Relaxed crystal structures

Mg3SeS2 (Cc), relaxed in r2SCANh:
{"group": "Cc", "cell": {"a": 7.036, "b": 12.201, "c": 7.031, "beta": 109.23}, "sites": [["Mg", "4a", 0, 0.0828, 0], ["Mg", "4a", 0.0153, 0.2435, 0.5009], ["Mg", "4a", 0.018, 0.4105, 0.0131], ["Se", "4a", 0.3857, 0.0851, 0.1288], ["S", "4a", 0.3855, 0.2524, 0.6302], ["S", "4a", 0.3862, 0.4172, 0.1299]]}

Mg11InSe4S8 (P1), relaxed in r2SCANh:
{"group": "P1", "cell": {"a": 8.144, "b": 12.326, "c": 11.541, "alpha": 90.21, "beta": 91.13, "gamma": 89.66}, "sites": [["In", "1a", 0.0052, 0.0794, 0.0031], ["In", "1a", 0.5983, 0.4051, 0.5332], ["Mg", "1a", 0.4957, 0.0779, 0.5021], ["Mg", "1a", 0.2548, 0.9158, 0.2537], ["Mg", "1a", 0.7531, 0.9146, 0.7488], ["Mg", "1a", 0.2389, 0.5856, 0.755], ["Mg", "1a", 0.7638, 0.5883, 0.2395], ["Mg", "1a", 0.5008, 0.419, 0.0006], ["Mg", "1a", 0.0159, 0.4169, 0.496], ["Mg", "1a", 0.272, 0.2489, 0.2535], ["Mg", "1a", 0.751, 0.2513, 0.7362], ["Mg", "1a", 0.0111, 0.7566, 0.9924], ["Mg", "1a", 0.5088, 0.756, 0.4918], ["Mg", "1a", 0.5091, 0.7435, 0.9922], ["Mg", "1a", 0.0095, 0.7411, 0.4932], ["Mg", "1a", 0.243, 0.2568, 0.749], ["Mg", "1a", 0.7609, 0.2564, 0.2393], ["Mg", "1a", 0.0155, 0.4148, 0.9998], ["Mg", "1a", 0.2794, 0.5828, 0.2553], ["Mg", "1a", 0.7589, 0.5903, 0.7471], ["Mg", "1a", 0.2692, 0.9045, 0.741], ["Mg", "1a", 0.7581, 0.9128, 0.2549], ["Mg", "1a", 0.5165, 0.0895, 1.0015], ["Mg", "1a", 0.0158, 0.0901, 0.498], ["Se", "1a", 0.2551, 0.0791, 0.8723], ["Se", "1a", 0.7519, 0.0891, 0.3723], ["Se", "1a", 0.5049, 0.9155, 0.1213], ["Se", "1a", 0.006, 0.915, 0.619], ["Se", "1a", 0.4901, 0.605, 0.6346], ["Se", "1a", 0.025, 0.5898, 0.1191], ["Se", "1a", 0.7556, 0.4164, 0.8736], ["Se", "1a", 0.2952, 0.414, 0.3869], ["S", "1a", 0.5073, 0.2528, 0.1201], ["S", "1a", 0.0032, 0.2517, 0.6209], ["S", "1a", 0.2548, 0.7521, 0.8745], ["S", "1a", 0.7573, 0.7477, 0.3706], ["S", "1a", 0.7593, 0.7544, 0.8745], ["S", "1a", 0.2562, 0.7515, 0.3711], ["S", "1a", 0.4861, 0.2106, 0.6515], ["S", "1a", 0.0173, 0.2466, 0.1228], ["S", "1a", 0.2535, 0.418, 0.8738], ["S", "1a", 0.8111, 0.4218, 0.3387], ["S", "1a", 0.5113, 0.5848, 0.12], ["S", "1a", 0.0006, 0.5824, 0.6215], ["S", "1a", 0.5113, 0.9139, 0.6203], ["S", "1a", 0.0027, 0.9152, 0.128], ["S", "1a", 0.7584, 0.0837, 0.8735], ["S", "1a", 0.2544, 0.0821, 0.3703]]}

Mg11GaSe4S8 (P1), relaxed in r2SCANh:
{"group": "P1", "cell": {"a": 8.141, "b": 12.204, "c": 11.496, "alpha": 90.79, "beta": 90.5, "gamma": 89.6}, "sites": [["Ga", "1a", 0.0015, 0.0756, 0.0091], ["Ga", "1a", 0.5385, 0.3722, 0.4974], ["Mg", "1a", 0.4998, 0.0772, 0.5112], ["Mg", "1a", 0.2554, 0.9186, 0.254], ["Mg", "1a", 0.7513, 0.9145, 0.7491], ["Mg", "1a", 0.2547, 0.5793, 0.7446], ["Mg", "1a", 0.756, 0.5878, 0.2419], ["Mg", "1a", 0.5001, 0.4176, -0.0005], ["Mg", "1a", 0.0045, 0.4188, 0.4934], ["Mg", "1a", 0.2633, 0.2429, 0.246], ["Mg", "1a", 0.7631, 0.2408, 0.7509], ["Mg", "1a", 0.0109, 0.7567, 0.9857], ["Mg", "1a", 0.5092, 0.7438, 0.4921], ["Mg", "1a", 0.509, 0.7427, 0.9897], ["Mg", "1a", 0.0085, 0.7427, 0.4918], ["Mg", "1a", 0.2433, 0.2528, 0.7533], ["Mg", "1a", 0.7555, 0.2564, 0.2425], ["Mg", "1a", 0.0155, 0.4108, 0.999], ["Mg", "1a", 0.2683, 0.5889, 0.2458], ["Mg", "1a", 0.7624, 0.5862, 0.7425], ["Mg", "1a", 0.2663, 0.9073, 0.7443], ["Mg", "1a", 0.7582, 0.9141, 0.2517], ["Mg", "1a", 0.5142, 0.0895, -0.0025], ["Mg", "1a", 0.0149, 0.0917, 0.4985], ["Se", "1a", 0.2354, 0.0781, 0.8856], ["Se", "1a", 0.7518, 0.0891, 0.3754], ["Se", "1a", 0.5051, 0.9158, 0.1199], ["Se", "1a", 0.0062, 0.9173, 0.6204], ["Se", "1a", 0.5074, 0.572, 0.6145], ["Se", "1a", 0.0129, 0.5906, 0.1156], ["Se", "1a", 0.758, 0.4157, 0.8737], ["Se", "1a", 0.2611, 0.417, 0.3668], ["S", "1a", 0.5063, 0.2525, 0.12], ["S", "1a", 0.0032, 0.2555, 0.6229], ["S", "1a", 0.2596, 0.7468, 0.8682], ["S", "1a", 0.7585, 0.7501, 0.37], ["S", "1a", 0.7579, 0.7513, 0.8699], ["S", "1a", 0.2568, 0.7531, 0.3709], ["S", "1a", 0.4988, 0.1872, 0.6848], ["S", "1a", 0.0082, 0.2361, 0.1184], ["S", "1a", 0.255, 0.4179, 0.874], ["S", "1a", 0.7791, 0.424, 0.353], ["S", "1a", 0.5087, 0.5855, 0.1186], ["S", "1a", 0.0078, 0.5834, 0.6201], ["S", "1a", 0.5093, 0.9038, 0.6217], ["S", "1a", 0.0055, 0.9213, 0.123], ["S", "1a", 0.7764, 0.0775, 0.8879], ["S", "1a", 0.2601, 0.0844, 0.3759]]}

Mg11InSe4S8 (P1), no spin, relaxed in r2SCANh:
{"group": "P1", "cell": {"a": 8.143, "b": 12.32, "c": 11.563, "alpha": 90.05, "beta": 88.94, "gamma": 90.06}, "sites": [["In", "1a", 0.9163, 0.0812, 0.0326], ["Mg", "1a", 0.4988, 0.0865, 0.5019], ["Mg", "1a", 0.5113, 0.4108, 0.4965], ["Mg", "1a", 0.264, 0.9184, 0.2564], ["Mg", "1a", 0.7454, 0.9135, 0.7439], ["Mg", "1a", 0.2441, 0.5827, 0.755], ["Mg", "1a", 0.7462, 0.5788, 0.2477], ["Mg", "1a", 0.4991, 0.415, 0], ["Mg", "1a", -0.0015, 0.4173, 0.4999], ["Mg", "1a", 0.2692, 0.2488, 0.249], ["Mg", "1a", 0.7434, 0.2471, 0.7322], ["Mg", "1a", 0.0106, 0.7546, 0.9956], ["In", "1a", 0.5042, 0.7492, 0.4983], ["Mg", "1a", 0.5076, 0.7451, 0.9934], ["Mg", "1a", 0.0061, 0.7429, 0.4965], ["Mg", "1a", 0.2443, 0.2507, 0.7493], ["Mg", "1a", 0.7632, 0.2574, 0.2426], ["Mg", "1a", 0.0169, 0.4109, 0.9978], ["Mg", "1a", 0.2608, 0.5866, 0.2409], ["Mg", "1a", 0.774, 0.5892, 0.7562], ["Mg", "1a", 0.2522, 0.9173, 0.7572], ["Mg", "1a", 0.769, 0.9154, 0.2456], ["Mg", "1a", 0.4983, 0.0899, 0.993], ["Mg", "1a", 0.014, 0.0911, 0.4978], ["Se", "1a", 0.2197, 0.0854, 0.8851], ["Se", "1a", 0.7577, 0.0862, 0.3737], ["Se", "1a", 0.5129, 0.915, 0.1207], ["Se", "1a", 0.0078, 0.9144, 0.6184], ["Se", "1a", 0.5127, 0.5813, 0.6305], ["Se", "1a", 0.0035, 0.5838, 0.1194], ["Se", "1a", 0.7595, 0.4124, 0.8704], ["Se", "1a", 0.2599, 0.4222, 0.3744], ["S", "1a", 0.5138, 0.2525, 0.1218], ["S", "1a", 0.0033, 0.2539, 0.6202], ["S", "1a", 0.2602, 0.7484, 0.8713], ["S", "1a", 0.7557, 0.746, 0.3731], ["S", "1a", 0.7618, 0.7544, 0.8727], ["S", "1a", 0.2606, 0.7472, 0.3739], ["S", "1a", 0.4902, 0.2523, 0.6188], ["S", "1a", 0.0247, 0.2716, 0.1402], ["S", "1a", 0.2604, 0.4169, 0.8703], ["S", "1a", 0.7562, 0.419, 0.3743], ["S", "1a", 0.5083, 0.5828, 0.1189], ["S", "1a", 0.01, 0.5831, 0.6226], ["S", "1a", 0.497, 0.9142, 0.6197], ["S", "1a", 0.0262, 0.8867, 0.1466], ["S", "1a", 0.6971, 0.0826, 0.8341], ["S", "1a", 0.2619, 0.0847, 0.3739]]}

Mg11InSe4S8 (P1), relaxed in r2SCANh:
{"group": "P1", "cell": {"a": 14.014, "b": 12.328, "c": 10.845, "alpha": 55.33, "beta": 122.88, "gamma": 89.97}, "sites": [["In", "1a", 0.9254, 0.1078, 0.9534], ["In", "1a", 0.5011, 0.0821, 0.0017], ["Mg", "1a", 0.1317, 0.6557, 0.5168], ["Mg", "1a", 0.6271, 0.6663, 0.5052], ["Mg", "1a", 0.2499, 0.5833, 0], ["Mg", "1a", 0.7444, 0.5835, -0.0034], ["Mg", "1a", 0.3747, 0.1648, 0.4978], ["Mg", "1a", 0.8739, 0.1712, 0.4804], ["Mg", "1a", 0.1401, 0.9877, 0.519], ["Mg", "1a", 0.6351, 0.9887, 0.5067], ["Mg", "1a", 0.0081, 0.7518, 0.0016], ["Mg", "1a", 0.5063, 0.7538, 0.0006], ["Mg", "1a", 0.383, 0.4972, 0.499], ["Mg", "1a", 0.8804, 0.5075, 0.4806], ["Mg", "1a", 0.2464, 0.2465, 0.0054], ["Mg", "1a", 0.7605, 0.2619, -0.0105], ["Mg", "1a", 0.0132, 0.4085, 0.0147], ["Mg", "1a", 0.5111, 0.4064, 0.0134], ["Mg", "1a", 0.1292, 0.3349, 0.5089], ["Mg", "1a", 0.6479, 0.3308, 0.5176], ["Mg", "1a", 0.2519, 0.9087, 0.0203], ["Mg", "1a", 0.7633, 0.9078, 0.0011], ["Mg", "1a", 0.3783, 0.8375, 0.5034], ["Mg", "1a", 0.8888, 0.829, 0.5189], ["Se", "1a", 0.2, 0.0239, 0.1238], ["Se", "1a", 0.7282, 0.0203, 0.1282], ["Se", "1a", 0.3541, 0.5972, 0.6341], ["Se", "1a", 0.8515, 0.5993, 0.6281], ["Se", "1a", 0.4744, 0.5205, 0.1297], ["Se", "1a", 0.9718, 0.5221, 0.1269], ["Se", "1a", 0.5985, 0.1059, 0.619], ["Se", "1a", 0.1078, 0.0949, 0.644], ["S", "1a", 0.3545, 0.935, 0.6354], ["S", "1a", 0.8514, 0.9381, 0.6284], ["S", "1a", 0.227, 0.6807, 0.1323], ["S", "1a", 0.7184, 0.6953, 0.1132], ["S", "1a", 0.5989, 0.4419, 0.6208], ["S", "1a", 0.1059, 0.4297, 0.6419], ["S", "1a", 0.471, 0.1811, 0.1307], ["S", "1a", 0.9857, 0.1913, 0.1653], ["S", "1a", 0.2276, 0.3528, 0.1316], ["S", "1a", 0.7191, 0.3544, 0.1132], ["S", "1a", 0.3494, 0.2686, 0.6283], ["S", "1a", 0.8384, 0.3003, 0.5626], ["S", "1a", 0.4712, 0.8534, 0.1299], ["S", "1a", 0.9846, 0.8131, 0.161], ["S", "1a", 0.5961, 0.7706, 0.6244], ["S", "1a", 0.1017, 0.7669, 0.632]]}

TlMg11Se4S8 (P1), relaxed in r2SCANh:
{"group": "P1", "cell": {"a": 14.192, "b": 12.28, "c": 10.822, "alpha": 55.79, "beta": 122.87, "gamma": 89.79}, "sites": [["Tl", "1a", 1.0023, 0.0787, 0.975], ["Tl", "1a", 0.5071, 0.081, 0.0048], ["Mg", "1a", 0.1277, 0.6558, 0.5136], ["Mg", "1a", 0.6316, 0.6634, 0.5083], ["Mg", "1a", 0.2416, 0.5874, -0.0074], ["Mg", "1a", 0.7596, 0.5765, 1.0092], ["Mg", "1a", 0.3749, 0.1653, 0.4953], ["Mg", "1a", 0.8713, 0.1729, 0.4837], ["Mg", "1a", 0.1321, 0.9942, 0.5012], ["Mg", "1a", 0.6404, 0.988, 0.5131], ["Mg", "1a", 0.0086, 0.749, 0.0079], ["Mg", "1a", 0.5063, 0.7531, -0.0082], ["Mg", "1a", 0.3826, 0.5, 0.4968], ["Mg", "1a", 0.8781, 0.5067, 0.4799], ["Mg", "1a", 0.2639, 0.2541, 0.0084], ["Mg", "1a", 0.7591, 0.2649, 0.9884], ["Mg", "1a", 0.0133, 0.3993, 0.0143], ["Mg", "1a", 0.5156, 0.4143, 0.0076], ["Mg", "1a", 0.134, 0.3301, 0.5163], ["Mg", "1a", 0.6278, 0.3463, 0.4885], ["Mg", "1a", 0.2658, 0.9011, 0.0171], ["Mg", "1a", 0.7589, 0.9027, 0.002], ["Mg", "1a", 0.4012, 0.8246, 0.5298], ["Mg", "1a", 0.8906, 0.8289, 0.522], ["Se", "1a", 0.2735, 0.0046, 0.1643], ["Se", "1a", 0.7357, 0.0189, 0.1323], ["Se", "1a", 0.3504, 0.6017, 0.6291], ["Se", "1a", 0.8531, 0.5997, 0.6289], ["Se", "1a", 0.4603, 0.5305, 0.1092], ["Se", "1a", 0.9829, 0.5113, 0.1373], ["Se", "1a", 0.5984, 0.1078, 0.6218], ["Se", "1a", 0.1033, 0.0956, 0.6386], ["S", "1a", 0.3497, 0.9387, 0.6276], ["S", "1a", 0.8544, 0.9369, 0.6348], ["S", "1a", 0.225, 0.6833, 0.1312], ["S", "1a", 0.7173, 0.691, 0.1117], ["S", "1a", 0.5979, 0.4408, 0.6212], ["S", "1a", 0.1049, 0.4263, 0.6454], ["S", "1a", 0.4852, 0.1877, 0.1389], ["S", "1a", 0.976, 0.1861, 0.1429], ["S", "1a", 0.2262, 0.3528, 0.1303], ["S", "1a", 0.7236, 0.3557, 0.1159], ["S", "1a", 0.3478, 0.2722, 0.6226], ["S", "1a", 0.8132, 0.3168, 0.5355], ["S", "1a", 0.4824, 0.8425, 0.1343], ["S", "1a", 0.9737, 0.8074, 0.162], ["S", "1a", 0.6143, 0.7609, 0.6444], ["S", "1a", 0.0987, 0.7694, 0.6281]]}

Mg11InSe4S8 (P1), relaxed in r2SCANh:
{"group": "P1", "cell": {"a": 13.994, "b": 12.352, "c": 9.191, "alpha": 47.69, "beta": 82.98, "gamma": 89.96}, "sites": [["In", "1a", 0.9521, 0.105, 0.9593], ["In", "1a", 0.5035, 0.0824, 0.0014], ["Mg", "1a", 0.8741, 0.6509, 0.5246], ["Mg", "1a", 0.3741, 0.6697, 0.4996], ["Mg", "1a", 0.2486, 0.5892, -0.0118], ["Mg", "1a", 0.7478, 0.5784, 0.0079], ["Mg", "1a", 0.1307, 0.1723, 0.4777], ["Mg", "1a", 0.6284, 0.1632, 0.5021], ["Mg", "1a", 0.8806, 0.9861, 0.5269], ["Mg", "1a", 0.3819, 0.9911, 0.5008], ["Mg", "1a", 0.0078, 0.7489, 0.0059], ["Mg", "1a", 0.506, 0.7568, -0.0026], ["Mg", "1a", 0.1373, 0.5102, 0.4771], ["Mg", "1a", 0.6361, 0.4944, 0.5038], ["Mg", "1a", 0.2485, 0.2564, -0.017], ["Mg", "1a", 0.7619, 0.2542, 1.0141], ["Mg", "1a", 0.0069, 0.4077, 0.0199], ["Mg", "1a", 0.5039, 0.4069, 0.0097], ["Mg", "1a", 0.8863, 0.329, 0.5222], ["Mg", "1a", 0.3787, 0.3393, 0.5007], ["Mg", "1a", 0.2473, 0.9224, -0.0043], ["Mg", "1a", 0.7581, 0.8902, 0.0282], ["Mg", "1a", 0.1257, 0.8408, 0.4963], ["Mg", "1a", 0.6306, 0.8251, 0.5281], ["Se", "1a", 0.1447, 0.0293, 0.1125], ["Se", "1a", 0.6636, 0.0143, 0.1415], ["Se", "1a", 0.0399, 0.5961, 0.6354], ["Se", "1a", 0.5359, 0.6003, 0.6285], ["Se", "1a", 0.4108, 0.5251, 0.1206], ["Se", "1a", 0.9077, 0.5191, 0.1339], ["Se", "1a", 0.2918, 0.1065, 0.6161], ["Se", "1a", 0.783, 0.0941, 0.6508], ["S", "1a", 0.0393, 0.9355, 0.6351], ["S", "1a", 0.5357, 0.9371, 0.6302], ["S", "1a", 0.1679, 0.6971, 0.1102], ["S", "1a", 0.6553, 0.6771, 0.1377], ["S", "1a", 0.2902, 0.4446, 0.6167], ["S", "1a", 0.7836, 0.4251, 0.6495], ["S", "1a", 0.4071, 0.1838, 0.1244], ["S", "1a", 0.903, 0.1892, 0.174], ["S", "1a", 0.169, 0.3581, 0.1111], ["S", "1a", 0.6561, 0.3492, 0.1362], ["S", "1a", 0.0561, 0.3036, 0.5565], ["S", "1a", 0.5363, 0.2685, 0.6292], ["S", "1a", 0.408, 0.8572, 0.1236], ["S", "1a", 0.9038, 0.8069, 0.1702], ["S", "1a", 0.2846, 0.7746, 0.6171], ["S", "1a", 0.7862, 0.7632, 0.6401]]}
